Relaxed structures: P6322 Ni3N(0001) on P21/m In6S7(001)

4 cells of Ni3N(0001) on 2 of In6S7(001), with [1-100] along [010]; the film is strained by −0.1% and −1.8% in the plane and +1.4% along its normal. The learned potential PET-MAD placed the film on the substrate, for up to three pairs of terminations. DFT then relaxed up to 6 Å on each side of the interface, with the rest of the substrate held and the rest of the film rigid, and the same atoms of each slab alone.

The interface (48 In, 24 N, 72 Ni and 56 S atoms), relaxed in r2SCAN+rVV10:
200
Lattice="7.7715 0 0 0 9.1297 0 0 0 60.48" pbc="T T F"
S 2.909 2.043 7.165
S 6.795 2.043 7.165
In 0.966 0.602 8.194
In 4.851 0.602 8.194
S 2.907 8.005 8.392
S 6.793 8.005 8.392
In 2.911 3.387 9.297
In 6.797 3.387 9.297
In 2.91 6.072 10.007
In 6.796 6.072 10.007
S 0.969 2.06 10.314
S 4.854 2.06 10.314
S 0.967 6.822 11.482
S 4.853 6.822 11.482
In 2.925 0.191 11.854
In 6.811 0.191 11.854
S 2.914 3.964 12.861
S 6.8 3.964 12.861
In 0.971 5.416 13.701
In 4.857 5.416 13.701
S 0.971 1.024 13.931
S 4.857 1.024 13.931
In 2.914 2.481 14.927
In 6.8 2.481 14.927
S 2.914 7.007 14.91
S 6.8 7.007 14.91
S 0.971 4.149 16.005
S 4.857 4.149 16.005
In 0.971 8.675 15.988
In 4.857 8.675 15.988
S 2.914 1.002 16.984
S 6.8 1.002 16.984
In 2.914 5.74 17.214
In 6.8 5.74 17.214
S 0.971 7.192 18.054
S 4.857 7.192 18.054
In 0.971 1.531 19.25
In 4.857 1.531 19.25
S 2.914 4.174 19.283
S 6.8 4.174 19.283
In 0.971 5.013 20.698
In 4.857 5.013 20.698
S 2.914 8.974 20.921
S 6.8 8.974 20.921
In 0.971 7.532 21.828
In 4.857 7.532 21.828
S 0.971 2.985 22.35
S 4.857 2.985 22.35
In 2.914 1.302 23.094
In 6.8 1.302 23.094
S 2.914 5.826 23.782
S 6.8 5.826 23.782
S 0.971 8.881 23.975
S 4.857 8.881 23.975
In 0.971 4.276 24.663
In 4.857 4.276 24.663
S 2.914 2.593 25.407
S 6.8 2.593 25.407
In 2.914 7.176 25.929
In 6.8 7.176 25.929
S 0.971 5.734 26.836
S 4.857 5.734 26.836
In 2.914 0.565 27.059
In 6.8 0.565 27.059
S 0.971 1.404 28.474
S 4.857 1.404 28.474
In 2.914 4.047 28.507
In 6.8 4.047 28.507
S 2.914 7.516 29.703
S 6.8 7.516 29.703
In 0.971 8.967 30.543
In 4.857 8.967 30.543
S 0.971 4.576 30.773
S 4.857 4.576 30.773
S 2.914 1.429 31.752
S 6.8 1.429 31.752
In 2.914 6.032 31.769
In 6.8 6.032 31.769
In 0.971 3.097 32.83
In 4.857 3.097 32.83
S 0.971 7.7 32.847
S 4.857 7.7 32.847
S 2.914 4.553 33.826
S 6.8 4.553 33.826
In 2.914 0.162 34.056
In 6.8 0.162 34.056
S 0.971 1.614 34.896
S 4.857 1.614 34.896
In 1.002 5.799 35.613
In 4.871 5.825 35.574
S 6.847 7.945 36.345
S 2.92 7.96 36.398
S 2.814 4.079 37.392
S 6.627 4.112 37.364
In 4.773 2.381 37.689
In 0.828 2.51 37.843
In 0.998 8.888 37.82
In 4.943 8.757 37.892
In 6.24 5.264 39.645
In 2.816 5.063 39.727
S 4.367 7.42 40.002
S 0.397 7.989 40.142
S 4.325 2.389 40.257
S 0.478 3.138 40.348
Ni 4.343 4.114 41.648
Ni 0.339 6.331 41.558
Ni 5.586 6.512 41.75
Ni 2.942 1.792 41.839
Ni 5.686 1.859 41.793
Ni 1.716 4.137 41.813
Ni 6.901 4.108 41.788
Ni 2.955 6.396 41.848
Ni 1.691 8.639 41.753
Ni 6.857 8.665 41.758
Ni 4.291 8.771 41.771
Ni 0.476 1.698 41.867
N 6.88 1.01 42.841
N 3.043 3.355 42.825
N 6.869 5.676 42.791
N 2.994 7.953 42.805
Ni 3.004 4.893 43.848
Ni 5.573 4.853 43.843
Ni 0.426 0.306 43.937
Ni 2.968 0.33 43.883
Ni 5.566 0.253 43.888
Ni 1.729 2.59 43.914
Ni 4.329 2.604 43.911
Ni 6.874 2.588 43.906
Ni 0.405 4.902 43.892
Ni 1.695 7.125 43.902
Ni 4.286 7.173 43.914
Ni 6.874 7.164 43.894
N 4.291 1.063 44.963
N 0.401 3.364 44.953
N 4.297 5.633 44.952
N 0.412 7.91 44.972
Ni 0.429 1.838 46.034
Ni 2.979 1.82 46.041
Ni 5.59 1.855 46.027
Ni 1.708 4.147 46.023
Ni 4.315 4.107 46.018
Ni 6.862 4.114 46.029
Ni 0.43 6.384 46.029
Ni 2.979 6.382 46.032
Ni 5.593 6.419 46.017
Ni 1.707 8.705 46.037
Ni 4.316 8.666 46.026
Ni 6.862 8.672 46.036
N 6.887 1.073 47.091
N 3.001 3.355 47.091
N 6.887 5.637 47.091
N 3.001 7.92 47.091
Ni 0.427 0.315 48.169
Ni 2.973 0.321 48.158
Ni 5.59 0.283 48.162
Ni 1.705 2.565 48.162
Ni 4.312 2.597 48.169
Ni 6.859 2.603 48.158
Ni 5.59 4.847 48.162
Ni 0.427 4.88 48.169
Ni 2.973 4.886 48.158
Ni 1.705 7.13 48.162
Ni 4.312 7.162 48.169
Ni 6.859 7.168 48.158
N 4.291 1.067 49.228
N 0.405 3.35 49.228
N 4.291 5.632 49.228
N 0.405 7.915 49.228
Ni 0.425 1.808 50.277
Ni 2.971 1.827 50.291
Ni 5.601 1.857 50.282
Ni 1.715 4.139 50.282
Ni 4.311 4.091 50.277
Ni 6.857 4.109 50.291
Ni 0.425 6.373 50.277
Ni 2.971 6.392 50.291
Ni 5.601 6.422 50.282
Ni 1.715 8.704 50.282
Ni 4.311 8.656 50.277
Ni 6.857 8.674 50.291
N 6.888 1.067 51.384
N 3.002 3.349 51.384
N 6.888 5.632 51.384
N 3.002 7.914 51.384
Ni 0.44 0.29 52.441
Ni 3.001 0.34 52.429
Ni 5.556 0.296 52.437
Ni 1.67 2.579 52.437
Ni 4.326 2.572 52.441
Ni 6.886 2.622 52.429
Ni 0.44 4.855 52.441
Ni 3.001 4.904 52.429
Ni 5.556 4.861 52.437
Ni 1.67 7.144 52.437
Ni 4.326 7.137 52.441
Ni 6.886 7.187 52.429
N 4.289 1.083 53.353
N 0.403 3.365 53.353
N 4.289 5.648 53.353
N 0.403 7.93 53.353

The strained slab of P6322 Ni3N(0001) alone (24 N and 72 Ni atoms), relaxed in r2SCAN+rVV10:
96
Lattice="7.7715 0 0 0 9.1297 0 0 0 25.6" pbc="T T F"
Ni 2.979 1.744 7.062
Ni 0.463 1.848 7.054
Ni 5.514 1.875 7.056
Ni 6.865 4.026 7.062
Ni 4.349 4.13 7.054
Ni 1.628 4.157 7.056
Ni 2.979 6.309 7.062
Ni 0.463 6.412 7.054
Ni 5.514 6.44 7.056
Ni 6.865 8.591 7.062
Ni 1.628 8.722 7.056
Ni 4.349 8.695 7.054
N 6.867 1.057 7.87
N 2.981 3.339 7.87
N 6.867 5.622 7.869
N 2.981 7.904 7.869
Ni 0.399 0.325 9.107
Ni 2.958 0.296 9.097
Ni 5.588 0.278 9.1
Ni 1.703 2.56 9.1
Ni 4.285 2.607 9.107
Ni 6.843 2.578 9.098
Ni 5.589 4.843 9.1
Ni 0.399 4.889 9.107
Ni 2.958 4.861 9.097
Ni 1.703 7.125 9.1
Ni 6.843 7.143 9.097
Ni 4.284 7.172 9.107
N 4.274 1.064 10.133
N 0.389 3.346 10.133
N 4.274 5.629 10.133
N 0.389 7.911 10.133
Ni 0.413 1.816 11.214
Ni 2.965 1.823 11.224
Ni 5.577 1.849 11.218
Ni 1.691 4.132 11.218
Ni 4.299 4.098 11.214
Ni 6.851 4.106 11.224
Ni 0.413 6.381 11.214
Ni 2.965 6.388 11.224
Ni 5.577 6.414 11.218
Ni 1.691 8.697 11.218
Ni 4.299 8.663 11.214
Ni 6.851 8.671 11.224
N 6.872 1.068 12.281
N 2.986 3.35 12.281
N 6.872 5.633 12.281
N 2.986 7.915 12.281
Ni 2.958 0.316 13.348
Ni 6.843 2.599 13.348
Ni 2.958 4.881 13.348
Ni 6.843 7.163 13.348
Ni 0.412 0.31 13.358
Ni 5.575 0.278 13.352
Ni 1.69 2.56 13.352
Ni 4.297 2.592 13.358
Ni 5.575 4.843 13.352
Ni 0.412 4.875 13.358
Ni 1.69 7.125 13.352
Ni 4.297 7.157 13.358
N 4.275 1.062 14.418
N 0.39 3.345 14.418
N 4.275 5.627 14.418
N 0.39 7.91 14.418
Ni 0.41 1.804 15.466
Ni 2.956 1.822 15.48
Ni 5.586 1.852 15.472
Ni 1.7 4.134 15.472
Ni 4.296 4.086 15.466
Ni 6.842 4.105 15.48
Ni 0.41 6.368 15.466
Ni 2.956 6.387 15.48
Ni 5.586 6.417 15.472
Ni 1.7 8.699 15.472
Ni 4.296 8.651 15.466
Ni 6.842 8.669 15.48
N 6.872 1.062 16.574
N 2.987 3.344 16.574
N 6.872 5.627 16.574
N 2.987 7.909 16.574
Ni 0.425 0.285 17.63
Ni 2.985 0.335 17.619
Ni 5.541 0.291 17.627
Ni 1.655 2.574 17.627
Ni 4.311 2.568 17.63
Ni 6.871 2.617 17.619
Ni 0.425 4.85 17.63
Ni 2.985 4.899 17.619
Ni 5.541 4.856 17.627
Ni 1.655 7.139 17.627
Ni 4.311 7.132 17.63
Ni 6.871 7.182 17.619
N 4.274 1.078 18.543
N 0.388 3.36 18.543
N 4.274 5.643 18.543
N 0.388 7.925 18.543

The interface (48 In, 24 N, 72 Ni and 56 S atoms), relaxed in r2SCAN+rVV10:
200
Lattice="7.7715 0 0 0 9.1297 0 0 0 60.48" pbc="T T F"
S 2.909 2.043 7.167
S 6.795 2.043 7.167
In 0.966 0.602 8.196
In 4.851 0.602 8.196
S 2.907 8.005 8.394
S 6.793 8.005 8.394
In 2.911 3.387 9.299
In 6.797 3.387 9.299
In 2.91 6.072 10.009
In 6.796 6.072 10.009
S 0.969 2.06 10.316
S 4.854 2.06 10.316
S 0.967 6.822 11.484
S 4.853 6.822 11.484
In 2.925 0.191 11.856
In 6.811 0.191 11.856
S 2.914 3.964 12.863
S 6.8 3.964 12.863
In 0.971 5.416 13.703
In 4.857 5.416 13.703
S 0.971 1.024 13.933
S 4.857 1.024 13.933
In 2.914 2.481 14.929
In 6.8 2.481 14.929
S 2.914 7.007 14.912
S 6.8 7.007 14.912
S 0.971 4.149 16.007
S 4.857 4.149 16.007
In 0.971 8.675 15.991
In 4.857 8.675 15.991
S 2.914 1.002 16.986
S 6.8 1.002 16.986
In 2.914 5.74 17.217
In 6.8 5.74 17.217
S 0.971 7.192 18.056
S 4.857 7.192 18.056
In 0.971 1.531 19.252
In 4.857 1.531 19.252
S 2.914 4.174 19.285
S 6.8 4.174 19.285
In 0.971 5.013 20.7
In 4.857 5.013 20.7
S 2.914 8.974 20.923
S 6.8 8.974 20.923
In 0.971 7.532 21.83
In 4.857 7.532 21.83
S 0.971 2.985 22.352
S 4.857 2.985 22.352
In 2.914 1.302 23.096
In 6.8 1.302 23.096
S 2.914 5.826 23.784
S 6.8 5.826 23.784
S 0.971 8.881 23.978
S 4.857 8.881 23.978
In 0.971 4.276 24.665
In 4.857 4.276 24.665
S 2.914 2.593 25.409
S 6.8 2.593 25.409
In 2.914 7.176 25.931
In 6.8 7.176 25.931
S 0.971 5.734 26.838
S 4.857 5.734 26.838
In 2.914 0.565 27.061
In 6.8 0.565 27.061
S 0.971 1.404 28.476
S 4.857 1.404 28.476
In 2.914 4.047 28.509
In 6.8 4.047 28.509
S 2.914 7.516 29.705
S 6.8 7.516 29.705
In 0.971 8.967 30.545
In 4.857 8.967 30.545
S 0.971 4.576 30.775
S 4.857 4.576 30.775
S 2.914 1.429 31.754
S 6.8 1.429 31.754
In 2.914 6.032 31.771
In 6.8 6.032 31.771
In 0.971 3.097 32.833
In 4.857 3.097 32.833
S 0.971 7.7 32.849
S 4.857 7.7 32.849
S 2.914 4.553 33.828
S 6.8 4.553 33.828
In 2.914 0.162 34.059
In 6.8 0.162 34.059
S 0.971 1.614 34.898
S 4.857 1.614 34.898
In 4.858 5.191 36.026
In 1.004 5.182 36.067
S 2.897 7.801 36.145
S 6.81 7.751 36.167
S 6.822 3.52 37.628
In 4.851 8.529 37.583
In 0.973 8.55 37.641
S 2.82 3.324 37.717
In 4.906 2.018 38.4
In 0.831 2.003 38.68
S 1.113 6.569 39.175
S 4.752 6.676 39.243
In 2.979 4.897 39.743
In 6.792 5.294 39.72
S 5.124 3.357 40.515
S 0.575 3.393 40.81
N 6.826 1.051 41.78
N 2.947 4.164 41.819
N 6.848 6.111 41.793
N 2.922 8.417 41.852
Ni 6.818 2.744 42.447
Ni 4.282 3.168 42.536
Ni 2.977 0.783 42.734
Ni 1.713 3.157 42.67
Ni 0.362 0.654 42.846
Ni 5.448 0.74 42.787
Ni 0.357 5.414 42.845
Ni 4.197 7.646 42.767
Ni 6.793 7.61 42.764
Ni 1.651 7.674 42.782
Ni 5.613 5.381 42.867
Ni 3.074 5.465 42.99
N 1.684 1.587 43.78
N 5.637 3.783 43.754
N 1.661 6.16 43.906
N 5.512 8.363 43.872
Ni 5.561 2.289 44.807
Ni 0.369 2.361 44.835
Ni 3.006 2.36 44.807
Ni 6.85 0.011 44.912
Ni 1.657 0.08 44.921
Ni 4.254 0.096 44.93
Ni 4.337 4.538 44.902
Ni 1.646 4.593 44.92
Ni 6.889 4.556 44.903
Ni 5.485 6.84 44.933
Ni 0.354 6.959 44.937
Ni 2.967 6.908 44.982
N 6.865 1.568 45.941
N 2.982 3.843 45.959
N 6.841 6.108 45.969
N 2.949 8.442 46.004
Ni 0.375 0.794 47.027
Ni 2.997 0.846 47.027
Ni 5.555 0.819 47.034
Ni 1.663 3.086 47.022
Ni 4.277 3.051 47.024
Ni 6.873 3.089 47.01
Ni 0.377 5.342 47.031
Ni 2.993 5.366 47.032
Ni 5.538 5.369 47.047
Ni 6.863 7.648 47.033
Ni 4.256 7.642 47.05
Ni 1.638 7.672 47.056
N 1.677 1.566 48.102
N 5.563 3.849 48.102
N 1.677 6.131 48.102
N 5.563 8.413 48.102
Ni 1.648 0.032 49.153
Ni 6.88 0.033 49.169
Ni 4.264 0.075 49.161
Ni 2.995 2.315 49.169
Ni 5.534 2.314 49.153
Ni 0.378 2.357 49.161
Ni 1.648 4.597 49.153
Ni 4.264 4.64 49.161
Ni 6.88 4.597 49.169
Ni 0.378 6.922 49.161
Ni 2.995 6.88 49.169
Ni 5.534 6.879 49.153
N 6.851 1.567 50.227
N 2.965 3.85 50.227
N 6.851 6.132 50.227
N 2.965 8.415 50.227
Ni 0.387 0.79 51.276
Ni 2.981 0.821 51.267
Ni 5.541 0.808 51.283
Ni 1.656 3.09 51.283
Ni 4.273 3.072 51.276
Ni 6.867 3.103 51.267
Ni 0.387 5.354 51.276
Ni 2.981 5.386 51.267
Ni 5.541 5.373 51.283
Ni 4.273 7.637 51.276
Ni 1.656 7.655 51.283
Ni 6.867 7.668 51.267
N 1.679 1.56 52.467
N 5.564 3.843 52.467
N 1.679 6.125 52.467
N 5.564 8.408 52.467
Ni 4.216 0.094 53.326
Ni 6.93 0.068 53.323
Ni 5.553 2.254 53.314
Ni 0.33 2.377 53.326
Ni 3.044 2.35 53.323
Ni 1.667 4.536 53.314
Ni 6.93 4.633 53.323
Ni 4.216 4.659 53.326
Ni 5.553 6.819 53.314
Ni 0.33 6.941 53.326
Ni 3.044 6.915 53.323
Ni 1.667 9.101 53.314

The strained slab of P6322 Ni3N(0001) alone (24 N and 72 Ni atoms), relaxed in r2SCAN+rVV10:
96
Lattice="7.7715 0 0 0 9.1297 0 0 0 25.6" pbc="T T F"
N 6.837 1.587 7.107
N 2.951 3.869 7.107
N 6.837 6.152 7.107
N 2.951 8.434 7.107
Ni 0.341 0.804 7.991
Ni 2.978 0.798 7.99
Ni 5.548 0.834 7.995
Ni 1.663 3.116 7.995
Ni 4.227 3.086 7.991
Ni 6.864 3.081 7.99
Ni 0.341 5.369 7.991
Ni 2.978 5.363 7.99
Ni 5.548 5.399 7.995
Ni 6.864 7.646 7.99
Ni 1.663 7.681 7.995
Ni 4.227 7.651 7.991
N 1.662 1.576 9.046
N 5.548 3.859 9.046
N 1.662 6.141 9.046
N 5.548 8.423 9.047
Ni 6.867 0.036 10.133
Ni 1.632 0.051 10.121
Ni 4.262 0.097 10.127
Ni 2.981 2.318 10.133
Ni 5.518 2.333 10.121
Ni 0.377 2.379 10.127
Ni 1.632 4.615 10.121
Ni 6.867 4.601 10.133
Ni 4.262 4.662 10.127
Ni 0.377 6.944 10.127
Ni 2.981 6.883 10.133
Ni 5.518 6.898 10.121
N 6.844 1.578 11.181
N 2.958 3.86 11.181
N 6.844 6.142 11.181
N 2.958 8.425 11.181
Ni 0.371 0.794 12.249
Ni 2.983 0.824 12.246
Ni 4.256 3.076 12.249
Ni 6.869 3.107 12.246
Ni 0.371 5.359 12.249
Ni 2.983 5.389 12.246
Ni 4.256 7.641 12.249
Ni 6.869 7.672 12.246
Ni 5.534 0.826 12.259
Ni 1.648 3.108 12.259
Ni 5.534 5.391 12.259
Ni 1.648 7.673 12.259
N 1.668 1.577 13.318
N 5.554 3.859 13.318
N 1.668 6.142 13.318
N 5.554 8.424 13.318
Ni 1.639 0.043 14.369
Ni 6.872 0.044 14.385
Ni 4.255 0.086 14.377
Ni 2.986 2.326 14.385
Ni 5.525 2.325 14.369
Ni 0.37 2.368 14.377
Ni 1.639 4.607 14.369
Ni 6.872 4.608 14.385
Ni 4.255 4.651 14.377
Ni 0.37 6.933 14.377
Ni 2.986 6.891 14.385
Ni 5.525 6.89 14.369
N 6.842 1.578 15.444
N 2.957 3.861 15.444
N 6.842 6.143 15.444
N 2.957 8.425 15.444
Ni 0.379 0.801 16.492
Ni 2.973 0.832 16.484
Ni 5.533 0.819 16.499
Ni 1.647 3.101 16.499
Ni 4.264 3.083 16.492
Ni 6.859 3.114 16.484
Ni 0.379 5.365 16.492
Ni 2.973 5.396 16.484
Ni 5.533 5.384 16.499
Ni 4.264 7.648 16.492
Ni 1.647 7.666 16.499
Ni 6.859 7.679 16.484
N 1.67 1.571 17.683
N 5.556 3.854 17.683
N 1.67 6.136 17.683
N 5.556 8.419 17.683
Ni 4.207 0.105 18.542
Ni 6.921 0.079 18.539
Ni 5.545 2.265 18.53
Ni 0.321 2.388 18.542
Ni 3.035 2.361 18.539
Ni 1.659 4.547 18.53
Ni 6.921 4.644 18.539
Ni 4.207 4.67 18.542
Ni 5.545 6.83 18.53
Ni 3.035 6.926 18.539
Ni 0.321 6.952 18.542
Ni 1.659 9.112 18.53
